Relaxed structures from a DFT study of 2,2,6,6-tetramethyl-3,5-heptanedione (enol) adsorbed on Si(100)-(2×1), with one H on each dimer atom

They can include metastable forms and reference structures, such as a clean host or a free molecule. Learned potentials proposed many of the starting structures, and made any amorphous part.

A slab (C11H68O2Si112), relaxed in r2SCAN+rVV10 with the first 64 atoms held:
193
Lattice="15.3747 0 0 0 15.3747 0 0 0 34" pbc="T T F"
H 1.139 0 5.006
H 2.704 0 5.006
H 4.983 0 5.006
H 6.548 0 5.006
H 8.827 0 5.006
H 10.392 0 5.006
H 12.671 0 5.006
H 14.235 0 5.006
H 1.137 3.844 5
H 2.707 3.844 5
H 4.98 3.844 5
H 6.551 3.844 5
H 8.824 3.844 5
H 10.395 3.844 5
H 12.668 3.844 5
H 14.238 3.844 5
H 1.139 7.687 5.006
H 2.704 7.687 5.006
H 4.983 7.687 5.006
H 6.548 7.687 5.006
H 8.827 7.687 5.006
H 10.392 7.687 5.006
H 12.671 7.687 5.006
H 14.235 7.687 5.006
H 1.137 11.531 5
H 2.707 11.531 5
H 4.98 11.531 5
H 6.551 11.531 5
H 8.824 11.531 5
H 10.395 11.531 5
H 12.668 11.531 5
H 14.238 11.531 5
Si 0 0 5.928
Si 3.844 0 5.928
Si 7.687 0 5.928
Si 11.531 0 5.928
Si 0 3.844 5.928
Si 3.844 3.844 5.928
Si 7.687 3.844 5.928
Si 11.531 3.844 5.928
Si 0 7.687 5.928
Si 3.844 7.687 5.928
Si 7.687 7.687 5.928
Si 11.531 7.687 5.928
Si 0 11.531 5.928
Si 3.844 11.531 5.928
Si 7.687 11.531 5.928
Si 11.531 11.531 5.928
Si 0 1.922 7.287
Si 3.844 1.922 7.287
Si 7.687 1.922 7.287
Si 11.531 1.922 7.287
Si 0 5.766 7.287
Si 3.844 5.766 7.287
Si 7.687 5.766 7.287
Si 11.531 5.766 7.287
Si 0 9.609 7.287
Si 3.844 9.609 7.287
Si 7.687 9.609 7.287
Si 11.531 9.609 7.287
Si 0 13.453 7.287
Si 3.844 13.453 7.287
Si 7.687 13.453 7.287
Si 11.531 13.453 7.287
Si 1.923 1.956 8.645
Si 5.765 1.955 8.646
Si 9.609 1.955 8.644
Si 13.453 1.956 8.643
Si 1.923 5.732 8.646
Si 5.765 5.731 8.647
Si 9.609 5.732 8.645
Si 13.453 5.732 8.644
Si 1.923 9.641 8.645
Si 5.765 9.641 8.645
Si 9.609 9.642 8.643
Si 13.453 9.642 8.642
Si 1.923 13.421 8.645
Si 5.765 13.421 8.646
Si 9.609 13.42 8.643
Si 13.453 13.42 8.642
Si 1.924 0.001 9.92
Si 5.765 0.001 9.922
Si 9.609 0 9.916
Si 13.455 0 9.914
Si 1.924 7.686 9.92
Si 5.764 7.686 9.921
Si 9.61 7.687 9.917
Si 13.451 7.688 9.916
Si 1.925 3.843 10.089
Si 5.764 3.842 10.092
Si 9.609 3.843 10.087
Si 13.452 3.843 10.086
Si 1.922 11.531 10.084
Si 5.765 11.531 10.085
Si 9.61 11.53 10.083
Si 13.455 11.53 10.082
Si 3.843 0.005 11.241
Si 11.534 0.002 11.227
Si -0.002 7.689 11.23
Si 3.844 7.684 11.242
Si 7.688 7.687 11.233
Si 11.531 7.686 11.234
Si 0 15.373 11.232
Si 7.69 15.372 11.235
Si 0 3.841 11.486
Si 3.844 3.841 11.499
Si 7.688 3.839 11.492
Si 11.53 3.841 11.489
Si 0 11.533 11.485
Si 3.843 11.533 11.485
Si 7.689 11.53 11.483
Si 11.533 11.528 11.481
Si 0.001 1.809 12.724
Si 3.842 1.812 12.745
Si 7.688 1.806 12.733
Si 11.531 1.809 12.729
Si 3.844 5.872 12.743
Si 7.689 5.875 12.726
Si 11.531 5.874 12.728
Si 15.372 5.876 12.721
Si -0.001 9.502 12.723
Si 3.844 9.503 12.727
Si 7.689 9.502 12.724
Si 11.532 9.5 12.726
Si 0.004 13.561 12.728
Si 3.842 13.562 12.726
Si 7.688 13.557 12.726
Si 11.539 13.561 12.713
Si 13.454 1.201 13.945
Si 1.912 6.491 13.945
Si 5.773 6.493 13.949
Si 9.609 6.485 13.947
Si 13.454 6.484 13.945
Si 1.92 8.898 13.944
Si 5.767 8.9 13.946
Si 9.61 8.893 13.946
Si 13.454 8.892 13.945
Si 5.765 14.159 13.946
Si 9.62 14.155 13.935
Si 13.454 14.168 13.943
Si 1.914 1.2 13.955
Si 5.769 1.192 13.955
Si 9.612 1.192 13.951
Si 1.924 14.167 13.953
H 1.887 1.726 15.347
H 9.616 1.726 15.346
H 13.454 1.736 15.339
H 9.607 5.949 15.341
H 13.457 5.948 15.339
H 1.881 5.968 15.342
H 5.797 5.972 15.348
H 1.917 9.431 15.339
H 5.77 9.434 15.34
H 9.609 9.429 15.34
H 13.454 9.427 15.339
H 1.923 13.628 15.345
H 5.754 13.619 15.335
H 9.644 13.592 15.316
H 13.446 13.63 15.336
H 5.797 1.717 15.353
H 4.397 3.758 15.847
H 2.79 3.554 16.561
H 7.902 14.919 16.563
C 3.773 3.998 16.713
H 3.662 5.082 16.759
H 6.631 12.791 17.259
H 6.453 3.989 17.43
O 3.497 1.354 17.549
H 3.77 0.361 17.569
C 8.161 15.038 17.618
H 8.373 0.719 17.795
H 9.077 14.472 17.804
O 4.742 14.615 17.789
C 4.576 1.999 17.943
C 4.413 3.498 18.016
C 5.747 4.211 18.233
H 5.58 5.289 18.245
C 5.748 15.258 18.169
C 5.718 1.309 18.27
C 6.854 13.015 18.302
C 7.035 14.514 18.52
H 6.597 1.848 18.582
H 7.773 12.493 18.579
H 6.034 12.625 18.905
H 2.508 3.301 19.053
C 3.466 3.803 19.19
H 6.204 3.936 19.185
H 3.291 4.879 19.247
C 7.382 14.786 19.991
H 3.9 3.474 20.137
H 7.535 0.474 20.183
H 8.304 14.26 20.25
H 6.59 14.431 20.652

A slab (C11H68O2Si112), relaxed in r2SCAN+rVV10 with the first 64 atoms held:
193
Lattice="15.3747 0 0 0 15.3747 0 0 0 34" pbc="T T F"
H 1.139 0 5.006
H 2.704 0 5.006
H 4.983 0 5.006
H 6.548 0 5.006
H 8.827 0 5.006
H 10.392 0 5.006
H 12.671 0 5.006
H 14.235 0 5.006
H 1.137 3.844 5
H 2.707 3.844 5
H 4.98 3.844 5
H 6.551 3.844 5
H 8.824 3.844 5
H 10.395 3.844 5
H 12.668 3.844 5
H 14.238 3.844 5
H 1.139 7.687 5.006
H 2.704 7.687 5.006
H 4.983 7.687 5.006
H 6.548 7.687 5.006
H 8.827 7.687 5.006
H 10.392 7.687 5.006
H 12.671 7.687 5.006
H 14.235 7.687 5.006
H 1.137 11.531 5
H 2.707 11.531 5
H 4.98 11.531 5
H 6.551 11.531 5
H 8.824 11.531 5
H 10.395 11.531 5
H 12.668 11.531 5
H 14.238 11.531 5
Si 0 0 5.928
Si 3.844 0 5.928
Si 7.687 0 5.928
Si 11.531 0 5.928
Si 0 3.844 5.928
Si 3.844 3.844 5.928
Si 7.687 3.844 5.928
Si 11.531 3.844 5.928
Si 0 7.687 5.928
Si 3.844 7.687 5.928
Si 7.687 7.687 5.928
Si 11.531 7.687 5.928
Si 0 11.531 5.928
Si 3.844 11.531 5.928
Si 7.687 11.531 5.928
Si 11.531 11.531 5.928
Si 0 1.922 7.287
Si 3.844 1.922 7.287
Si 7.687 1.922 7.287
Si 11.531 1.922 7.287
Si 0 5.766 7.287
Si 3.844 5.766 7.287
Si 7.687 5.766 7.287
Si 11.531 5.766 7.287
Si 0 9.609 7.287
Si 3.844 9.609 7.287
Si 7.687 9.609 7.287
Si 11.531 9.609 7.287
Si 0 13.453 7.287
Si 3.844 13.453 7.287
Si 7.687 13.453 7.287
Si 11.531 13.453 7.287
Si 1.922 1.954 8.644
Si 5.765 1.956 8.643
Si 9.609 1.954 8.644
Si 13.453 1.954 8.645
Si 1.922 5.734 8.644
Si 5.765 5.733 8.644
Si 9.609 5.732 8.643
Si 13.453 5.733 8.645
Si 1.922 9.643 8.645
Si 5.766 9.642 8.644
Si 9.609 9.643 8.645
Si 13.453 9.644 8.646
Si 1.922 13.419 8.644
Si 5.765 13.42 8.643
Si 9.61 13.42 8.645
Si 13.453 13.42 8.645
Si 1.922 -0.001 9.918
Si 5.764 0.001 9.914
Si 9.612 -0.001 9.92
Si 13.452 -0.001 9.92
Si 1.92 7.689 9.92
Si 5.765 7.688 9.918
Si 9.607 7.687 9.916
Si 13.454 7.689 9.919
Si 1.923 3.844 10.084
Si 5.765 3.845 10.084
Si 9.609 3.843 10.084
Si 13.452 3.844 10.085
Si 1.92 11.532 10.088
Si 5.765 11.531 10.085
Si 9.61 11.533 10.088
Si 13.453 11.532 10.089
Si 3.845 0.002 11.232
Si 7.685 0 11.228
Si 11.532 -0.001 11.241
Si -0.001 7.691 11.239
Si 3.843 7.688 11.233
Si 7.687 7.688 11.234
Si 11.529 7.686 11.23
Si 0 15.373 11.233
Si 0.001 3.843 11.484
Si 3.844 3.843 11.487
Si 7.686 3.844 11.485
Si 11.53 3.841 11.486
Si -0.001 11.534 11.494
Si 3.844 11.534 11.487
Si 7.687 11.532 11.487
Si 11.531 11.536 11.492
Si 0.002 1.813 12.721
Si 3.842 1.814 12.728
Si 7.685 1.812 12.72
Si 11.534 1.814 12.733
Si 0.001 5.873 12.726
Si 3.843 5.875 12.726
Si 7.686 5.874 12.727
Si 11.529 5.872 12.723
Si 3.844 9.501 12.725
Si 7.686 9.501 12.728
Si 11.528 9.499 12.722
Si 15.373 9.503 12.738
Si 0 13.566 12.734
Si 3.842 13.565 12.725
Si 7.685 13.564 12.723
Si 11.537 13.565 12.742
Si 1.92 1.207 13.948
Si 5.765 1.205 13.944
Si 9.604 1.209 13.943
Si 1.922 6.482 13.947
Si 5.765 6.484 13.946
Si 9.609 6.482 13.946
Si 13.451 6.477 13.942
Si 1.926 8.89 13.948
Si 5.764 8.892 13.947
Si 9.609 8.891 13.945
Si 13.444 8.883 13.942
Si 1.925 14.176 13.947
Si 5.764 14.171 13.945
Si 9.603 14.173 13.947
Si 13.461 1.216 13.951
Si 13.459 14.18 13.965
H 1.917 1.746 15.34
H 5.771 1.741 15.338
H 9.583 1.76 15.329
H 13.484 1.778 15.331
H 1.923 5.948 15.341
H 5.765 5.949 15.341
H 9.61 5.947 15.34
H 13.449 5.944 15.338
H 1.943 9.422 15.343
H 5.763 9.428 15.341
H 9.613 9.426 15.34
H 13.417 9.402 15.339
H 5.766 13.635 15.339
H 9.586 13.632 15.339
H 1.928 13.655 15.341
H 13.461 13.639 15.358
H 15.191 11.184 16.139
H 11.356 15.113 16.476
H 2.123 12.027 16.784
H 11.916 1.312 17.06
H 0.072 9.824 17.239
C 15.063 10.846 17.17
C 11.364 0.414 17.335
H 13.994 10.821 17.387
H 10.331 0.691 17.555
O 0.647 14.089 17.581
H 15.069 15.256 17.61
O 14.154 0.314 17.784
C 1.94 11.724 17.815
H 2.322 10.709 17.949
C 15.276 13.172 17.998
C 0.451 11.755 18.145
H 11.044 13.184 18.163
C 13.398 14.7 18.215
C 13.909 13.43 18.332
H 2.503 12.397 18.462
C 11.986 15.107 18.562
H 13.276 12.63 18.675
C 11.125 13.915 18.97
H 10.118 14.263 19.207
H 12.672 1.598 19.453
C 0.236 11.27 19.586
C 12.055 0.741 19.721
H 0.653 10.267 19.696
H 14.555 11.228 19.852
H 11.52 13.414 19.856
H 11.05 1.095 19.956
H 0.741 11.927 20.297
H 12.473 0.277 20.617

A slab (C11H68O2Si112), relaxed in r2SCAN+rVV10 with the first 64 atoms held:
193
Lattice="15.3747 0 0 0 15.3747 0 0 0 34" pbc="T T F"
H 1.139 0 5.006
H 2.704 0 5.006
H 4.983 0 5.006
H 6.548 0 5.006
H 8.827 0 5.006
H 10.392 0 5.006
H 12.671 0 5.006
H 14.235 0 5.006
H 1.137 3.844 5
H 2.707 3.844 5
H 4.98 3.844 5
H 6.551 3.844 5
H 8.824 3.844 5
H 10.395 3.844 5
H 12.668 3.844 5
H 14.238 3.844 5
H 1.139 7.687 5.006
H 2.704 7.687 5.006
H 4.983 7.687 5.006
H 6.548 7.687 5.006
H 8.827 7.687 5.006
H 10.392 7.687 5.006
H 12.671 7.687 5.006
H 14.235 7.687 5.006
H 1.137 11.531 5
H 2.707 11.531 5
H 4.98 11.531 5
H 6.551 11.531 5
H 8.824 11.531 5
H 10.395 11.531 5
H 12.668 11.531 5
H 14.238 11.531 5
Si 0 0 5.928
Si 3.844 0 5.928
Si 7.687 0 5.928
Si 11.531 0 5.928
Si 0 3.844 5.928
Si 3.844 3.844 5.928
Si 7.687 3.844 5.928
Si 11.531 3.844 5.928
Si 0 7.687 5.928
Si 3.844 7.687 5.928
Si 7.687 7.687 5.928
Si 11.531 7.687 5.928
Si 0 11.531 5.928
Si 3.844 11.531 5.928
Si 7.687 11.531 5.928
Si 11.531 11.531 5.928
Si 0 1.922 7.287
Si 3.844 1.922 7.287
Si 7.687 1.922 7.287
Si 11.531 1.922 7.287
Si 0 5.766 7.287
Si 3.844 5.766 7.287
Si 7.687 5.766 7.287
Si 11.531 5.766 7.287
Si 0 9.609 7.287
Si 3.844 9.609 7.287
Si 7.687 9.609 7.287
Si 11.531 9.609 7.287
Si 0 13.453 7.287
Si 3.844 13.453 7.287
Si 7.687 13.453 7.287
Si 11.531 13.453 7.287
Si 1.922 1.954 8.643
Si 5.766 1.955 8.645
Si 9.609 1.955 8.644
Si 13.453 1.955 8.645
Si 1.923 5.731 8.642
Si 5.765 5.732 8.644
Si 9.61 5.734 8.644
Si 13.452 5.734 8.645
Si 1.922 9.642 8.643
Si 5.766 9.642 8.644
Si 9.609 9.644 8.644
Si 13.453 9.642 8.645
Si 1.922 13.42 8.643
Si 5.765 13.42 8.644
Si 9.609 13.42 8.645
Si 13.452 13.42 8.645
Si 1.922 0 9.918
Si 5.765 0 9.918
Si 9.61 0 9.919
Si 13.451 0 9.92
Si 1.924 7.686 9.914
Si 5.765 7.686 9.917
Si 9.609 7.69 9.918
Si 13.45 7.688 9.921
Si 1.923 3.843 10.084
Si 5.766 3.844 10.086
Si 9.608 3.844 10.085
Si 13.452 3.844 10.086
Si 1.923 11.532 10.084
Si 5.765 11.531 10.086
Si 9.61 11.532 10.088
Si 13.45 11.531 10.088
Si 0 0 11.234
Si 3.843 0 11.235
Si 7.687 0 11.234
Si 11.531 -0.001 11.238
Si 0.004 7.682 11.227
Si 3.843 7.689 11.233
Si 7.686 7.685 11.232
Si 11.527 7.695 11.238
Si 0.001 3.843 11.485
Si 3.844 3.844 11.487
Si 7.688 3.846 11.489
Si 11.529 3.846 11.486
Si 0.001 11.531 11.484
Si 3.843 11.531 11.487
Si 7.687 11.529 11.486
Si 11.53 11.53 11.494
Si 0.001 1.814 12.726
Si 3.844 1.813 12.728
Si 7.687 1.813 12.727
Si 11.529 1.816 12.728
Si 0 5.872 12.725
Si 3.846 5.876 12.725
Si 7.692 5.876 12.731
Si 11.524 5.879 12.723
Si 0.002 9.496 12.714
Si 3.843 9.5 12.729
Si 7.689 9.496 12.721
Si 11.524 9.503 12.743
Si 0 13.561 12.727
Si 3.843 13.562 12.728
Si 7.687 13.561 12.726
Si 11.53 13.561 12.735
Si 1.921 1.205 13.947
Si 5.766 1.204 13.947
Si 9.608 1.205 13.948
Si 13.453 1.209 13.945
Si 1.923 6.483 13.942
Si 5.767 6.484 13.946
Si 13.448 6.479 13.936
Si 1.918 8.892 13.944
Si 5.768 8.893 13.944
Si 13.46 8.884 13.933
Si 1.921 14.171 13.947
Si 5.766 14.17 13.947
Si 9.606 14.171 13.95
Si 13.455 14.176 13.947
Si 9.61 6.487 13.957
Si 9.599 8.895 13.961
H 1.92 1.74 15.341
H 5.765 1.739 15.341
H 9.608 1.741 15.342
H 13.456 1.742 15.341
H 1.936 5.949 15.337
H 5.762 5.95 15.34
H 9.614 5.944 15.347
H 13.432 5.943 15.323
H 1.91 9.426 15.34
H 5.769 9.428 15.338
H 9.561 9.431 15.347
H 13.514 9.413 15.323
H 1.919 13.635 15.342
H 5.766 13.636 15.341
H 9.596 13.639 15.345
H 13.465 13.649 15.343
H 11.871 11.218 15.765
H 14.31 11.12 16.74
C 11.519 11.437 16.777
H 0.004 5.766 16.925
H 10.504 11.055 16.869
H 11.5 12.522 16.9
O 11.416 8.738 17.217
H 14.058 4.672 17.36
H 11.756 7.304 17.433
C 12.424 9.296 17.717
C 13.849 11.405 17.689
H 13.789 12.496 17.717
C 14.903 5.236 17.753
O 12.36 6.537 17.769
C 12.441 10.821 17.829
H 0.254 4.534 18.169
C 13.414 7.147 18.266
C 13.499 8.521 18.251
H 14.51 11.095 18.499
H 0.793 7.536 18.593
H 14.366 9.006 18.664
C 14.453 6.216 18.848
C 11.892 11.143 19.232
C 0.294 6.97 19.382
H 10.883 10.747 19.352
H 11.858 12.227 19.37
H 12.929 4.869 19.627
H 1.012 6.254 19.784
C 13.788 5.431 19.991
H 12.527 10.718 20.012
H 0.021 7.657 20.185
H 14.509 4.731 20.419
H 13.453 6.104 20.783

A slab (C11H68O2Si112), relaxed in r2SCAN+rVV10 with the first 64 atoms held:
193
Lattice="15.3747 0 0 0 15.3747 0 0 0 34" pbc="T T F"
H 1.139 0 5.006
H 2.704 0 5.006
H 4.983 0 5.006
H 6.548 0 5.006
H 8.827 0 5.006
H 10.392 0 5.006
H 12.671 0 5.006
H 14.235 0 5.006
H 1.137 3.844 5
H 2.707 3.844 5
H 4.98 3.844 5
H 6.551 3.844 5
H 8.824 3.844 5
H 10.395 3.844 5
H 12.668 3.844 5
H 14.238 3.844 5
H 1.139 7.687 5.006
H 2.704 7.687 5.006
H 4.983 7.687 5.006
H 6.548 7.687 5.006
H 8.827 7.687 5.006
H 10.392 7.687 5.006
H 12.671 7.687 5.006
H 14.235 7.687 5.006
H 1.137 11.531 5
H 2.707 11.531 5
H 4.98 11.531 5
H 6.551 11.531 5
H 8.824 11.531 5
H 10.395 11.531 5
H 12.668 11.531 5
H 14.238 11.531 5
Si 0 0 5.928
Si 3.844 0 5.928
Si 7.687 0 5.928
Si 11.531 0 5.928
Si 0 3.844 5.928
Si 3.844 3.844 5.928
Si 7.687 3.844 5.928
Si 11.531 3.844 5.928
Si 0 7.687 5.928
Si 3.844 7.687 5.928
Si 7.687 7.687 5.928
Si 11.531 7.687 5.928
Si 0 11.531 5.928
Si 3.844 11.531 5.928
Si 7.687 11.531 5.928
Si 11.531 11.531 5.928
Si 0 1.922 7.287
Si 3.844 1.922 7.287
Si 7.687 1.922 7.287
Si 11.531 1.922 7.287
Si 0 5.766 7.287
Si 3.844 5.766 7.287
Si 7.687 5.766 7.287
Si 11.531 5.766 7.287
Si 0 9.609 7.287
Si 3.844 9.609 7.287
Si 7.687 9.609 7.287
Si 11.531 9.609 7.287
Si 0 13.453 7.287
Si 3.844 13.453 7.287
Si 7.687 13.453 7.287
Si 11.531 13.453 7.287
Si 1.922 1.957 8.643
Si 5.766 1.956 8.645
Si 9.609 1.956 8.646
Si 13.453 1.957 8.645
Si 1.922 5.733 8.644
Si 5.766 5.733 8.645
Si 9.61 5.732 8.646
Si 13.452 5.733 8.645
Si 1.923 9.643 8.642
Si 5.765 9.643 8.644
Si 9.609 9.642 8.645
Si 13.452 9.642 8.644
Si 1.922 13.421 8.642
Si 5.766 13.421 8.644
Si 9.609 13.422 8.644
Si 13.453 13.422 8.644
Si 1.922 0.002 9.914
Si 5.767 0.001 9.919
Si 9.61 0.001 9.92
Si 13.452 0.003 9.919
Si 1.924 7.689 9.916
Si 5.765 7.688 9.917
Si 9.61 7.687 9.92
Si 13.451 7.687 9.92
Si 1.923 3.845 10.086
Si 5.767 3.844 10.088
Si 9.611 3.845 10.09
Si 13.451 3.845 10.09
Si 1.924 11.532 10.082
Si 5.765 11.532 10.085
Si 9.607 11.532 10.084
Si 13.454 11.532 10.083
Si 0.002 0.001 11.232
Si 3.842 0.004 11.23
Si 7.688 0 11.237
Si 11.532 0.006 11.237
Si 0.002 7.691 11.229
Si 3.845 7.688 11.235
Si 7.686 7.688 11.233
Si 11.53 7.684 11.24
Si 0 3.846 11.487
Si 3.844 3.846 11.488
Si 7.689 3.844 11.491
Si 11.531 3.846 11.499
Si 0.003 11.533 11.482
Si 3.844 11.531 11.485
Si 7.686 11.533 11.487
Si 11.53 11.532 11.482
Si 0.004 1.813 12.725
Si 3.845 1.814 12.726
Si 7.689 1.812 12.73
Si 11.53 1.814 12.741
Si 0.004 5.88 12.722
Si 3.846 5.876 12.73
Si 7.686 5.878 12.727
Si 11.529 5.876 12.745
Si 0.004 9.505 12.721
Si 3.845 9.501 12.727
Si 7.685 9.502 12.725
Si 11.529 9.505 12.724
Si 0.003 13.562 12.724
Si 3.841 13.565 12.719
Si 7.684 13.562 12.733
Si 11.531 13.561 12.721
Si 1.924 1.205 13.947
Si 5.765 1.211 13.949
Si 13.46 1.196 13.945
Si 1.922 6.486 13.946
Si 13.462 6.5 13.941
Si 1.922 8.894 13.945
Si 5.766 8.892 13.948
Si 9.608 8.899 13.944
Si 13.455 8.905 13.938
Si 1.923 14.172 13.945
Si 5.757 14.173 13.945
Si 9.612 14.165 13.946
Si 13.454 14.164 13.941
Si 9.606 1.2 13.958
Si 5.767 6.483 13.952
Si 9.6 6.492 13.954
H 1.923 1.74 15.341
H 13.481 1.714 15.345
H 5.773 1.765 15.334
H 5.769 5.947 15.345
H 1.917 5.951 15.34
H 9.57 5.97 15.35
H 13.495 5.994 15.342
H 1.92 9.431 15.339
H 5.766 9.431 15.34
H 9.607 9.439 15.337
H 13.457 9.437 15.334
H 1.926 13.634 15.338
H 5.734 13.622 15.332
H 9.627 13.614 15.333
H 13.452 13.631 15.337
H 9.597 1.723 15.357
H 11.615 3.341 15.909
H 11.3 4.979 16.495
H 7.515 15.108 16.5
C 11.797 4.039 16.73
H 12.872 4.218 16.79
H 5.357 0.827 17.368
H 8.141 3.813 17.472
O 9.106 4.172 17.478
C 7.718 14.813 17.533
H 8.795 14.679 17.639
H 11.995 1.443 17.667
O 7.101 2.755 17.704
H 7.233 13.85 17.71
C 9.825 3.172 17.945
C 11.3 3.469 18.065
C 7.813 1.826 18.151
C 9.227 1.987 18.296
C 5.655 0.576 18.386
C 12.111 2.225 18.42
C 7.173 0.488 18.514
H 13.169 2.488 18.469
H 9.829 1.174 18.665
H 5.21 14.989 18.652
H 10.896 5.425 18.934
H 5.248 1.343 19.047
C 11.471 4.529 19.166
H 12.525 4.802 19.251
H 11.826 1.819 19.392
C 7.544 0.097 19.95
H 11.138 4.141 20.131
H 8.62 15.363 20.084
H 7.078 14.515 20.197
H 7.184 0.842 20.663

A slab (C11H68O2Si112), relaxed in r2SCAN+rVV10 with the first 64 atoms held:
193
Lattice="15.3747 0 0 0 15.3747 0 0 0 34" pbc="T T F"
H 1.139 0 5.006
H 2.704 0 5.006
H 4.983 0 5.006
H 6.548 0 5.006
H 8.827 0 5.006
H 10.392 0 5.006
H 12.671 0 5.006
H 14.235 0 5.006
H 1.137 3.844 5
H 2.707 3.844 5
H 4.98 3.844 5
H 6.551 3.844 5
H 8.824 3.844 5
H 10.395 3.844 5
H 12.668 3.844 5
H 14.238 3.844 5
H 1.139 7.687 5.006
H 2.704 7.687 5.006
H 4.983 7.687 5.006
H 6.548 7.687 5.006
H 8.827 7.687 5.006
H 10.392 7.687 5.006
H 12.671 7.687 5.006
H 14.235 7.687 5.006
H 1.137 11.531 5
H 2.707 11.531 5
H 4.98 11.531 5
H 6.551 11.531 5
H 8.824 11.531 5
H 10.395 11.531 5
H 12.668 11.531 5
H 14.238 11.531 5
Si 0 0 5.928
Si 3.844 0 5.928
Si 7.687 0 5.928
Si 11.531 0 5.928
Si 0 3.844 5.928
Si 3.844 3.844 5.928
Si 7.687 3.844 5.928
Si 11.531 3.844 5.928
Si 0 7.687 5.928
Si 3.844 7.687 5.928
Si 7.687 7.687 5.928
Si 11.531 7.687 5.928
Si 0 11.531 5.928
Si 3.844 11.531 5.928
Si 7.687 11.531 5.928
Si 11.531 11.531 5.928
Si 0 1.922 7.287
Si 3.844 1.922 7.287
Si 7.687 1.922 7.287
Si 11.531 1.922 7.287
Si 0 5.766 7.287
Si 3.844 5.766 7.287
Si 7.687 5.766 7.287
Si 11.531 5.766 7.287
Si 0 9.609 7.287
Si 3.844 9.609 7.287
Si 7.687 9.609 7.287
Si 11.531 9.609 7.287
Si 0 13.453 7.287
Si 3.844 13.453 7.287
Si 7.687 13.453 7.287
Si 11.531 13.453 7.287
Si 1.923 1.957 8.647
Si 5.765 1.956 8.647
Si 9.608 1.956 8.645
Si 13.453 1.956 8.643
Si 1.923 5.732 8.646
Si 5.765 5.731 8.647
Si 9.609 5.733 8.643
Si 13.453 5.733 8.643
Si 1.922 9.64 8.644
Si 5.765 9.641 8.645
Si 9.61 9.643 8.641
Si 13.452 9.641 8.643
Si 1.924 13.424 8.646
Si 5.764 13.423 8.646
Si 9.609 13.422 8.643
Si 13.452 13.417 8.64
Si 1.928 0.004 9.925
Si 5.763 0.003 9.923
Si 9.605 0.002 9.919
Si 1.925 7.686 9.921
Si 5.765 7.687 9.921
Si 9.612 7.689 9.915
Si 13.454 7.687 9.918
Si 13.45 15.372 9.909
Si 1.927 3.846 10.092
Si 5.761 3.843 10.094
Si 9.608 3.846 10.086
Si 13.452 3.845 10.084
Si 1.919 11.531 10.079
Si 5.767 11.531 10.083
Si 9.612 11.532 10.079
Si 13.451 11.529 10.082
Si 11.531 0 11.228
Si 0.001 7.687 11.233
Si 3.846 7.683 11.242
Si 7.692 7.691 11.229
Si 11.532 7.688 11.234
Si 7.684 15.369 11.238
Si 15.369 15.367 11.223
Si 3.848 0.006 11.253
Si -0.001 3.846 11.485
Si 3.844 3.844 11.508
Si 7.687 3.847 11.49
Si 11.531 3.845 11.487
Si 3.84 11.529 11.476
Si 7.694 11.533 11.479
Si 11.531 11.531 11.484
Si 15.372 11.528 11.48
Si 7.693 1.813 12.727
Si 11.527 1.812 12.721
Si 15.359 1.807 12.709
Si 0.002 5.876 12.728
Si 7.693 5.882 12.725
Si 11.532 5.876 12.728
Si -0.001 9.501 12.724
Si 3.843 9.506 12.722
Si 7.696 9.507 12.717
Si 11.532 9.502 12.726
Si 3.845 13.55 12.723
Si 7.689 13.553 12.729
Si 11.527 13.563 12.72
Si 15.367 13.556 12.72
Si 3.842 1.817 12.766
Si 3.851 5.878 12.752
Si 1.891 1.181 13.932
Si 9.614 1.202 13.95
Si 13.447 1.201 13.941
Si 5.783 6.516 13.949
Si 9.612 6.487 13.948
Si 13.455 6.485 13.947
Si 1.922 8.9 13.944
Si 5.772 8.918 13.935
Si 9.611 8.896 13.946
Si 13.454 8.893 13.946
Si 5.763 14.138 13.947
Si 1.918 14.152 13.937
Si 9.61 14.168 13.948
Si 13.448 14.168 13.942
Si 5.788 1.184 13.96
Si 1.918 6.493 13.953
H 1.82 1.686 15.334
H 13.457 1.74 15.334
H 9.632 1.756 15.334
H 9.607 5.951 15.342
H 13.455 5.951 15.341
H 1.921 9.439 15.337
H 9.608 9.435 15.339
H 13.455 9.43 15.339
H 5.774 9.454 15.329
H 1.914 13.628 15.336
H 5.757 13.588 15.334
H 9.631 13.619 15.332
H 13.449 13.632 15.335
H 4.625 3.959 15.352
H 1.894 5.974 15.352
H 5.826 6.027 15.356
O 5.936 1.814 15.493
H 3.025 3.485 15.951
H 4.022 1.241 16.064
C 4.011 3.849 16.249
H 7.409 1.295 16.429
C 4.963 1.556 16.543
H 3.883 4.842 16.686
H 6.643 3.771 16.969
O 7.759 0.658 17.078
H 7.444 12.885 17.118
C 4.668 2.902 17.252
C 5.419 0.456 17.45
H 8.882 13.833 17.518
C 6.686 0.085 17.689
C 5.964 3.514 17.784
C 7.994 13.36 17.935
H 4.63 15.304 17.966
H 2.804 2.12 18.064
H 5.742 4.429 18.337
C 3.698 2.648 18.407
H 6.475 2.824 18.459
H 5.313 13.173 18.541
H 8.31 12.581 18.632
C 7.117 14.387 18.666
H 3.379 3.6 18.836
H 4.166 2.058 19.196
C 5.926 13.671 19.296
H 8.808 0.203 19.352
C 7.947 15.059 19.773
H 5.293 14.36 19.859
H 6.289 12.91 19.989
H 7.341 0.408 20.323
H 8.305 14.305 20.477
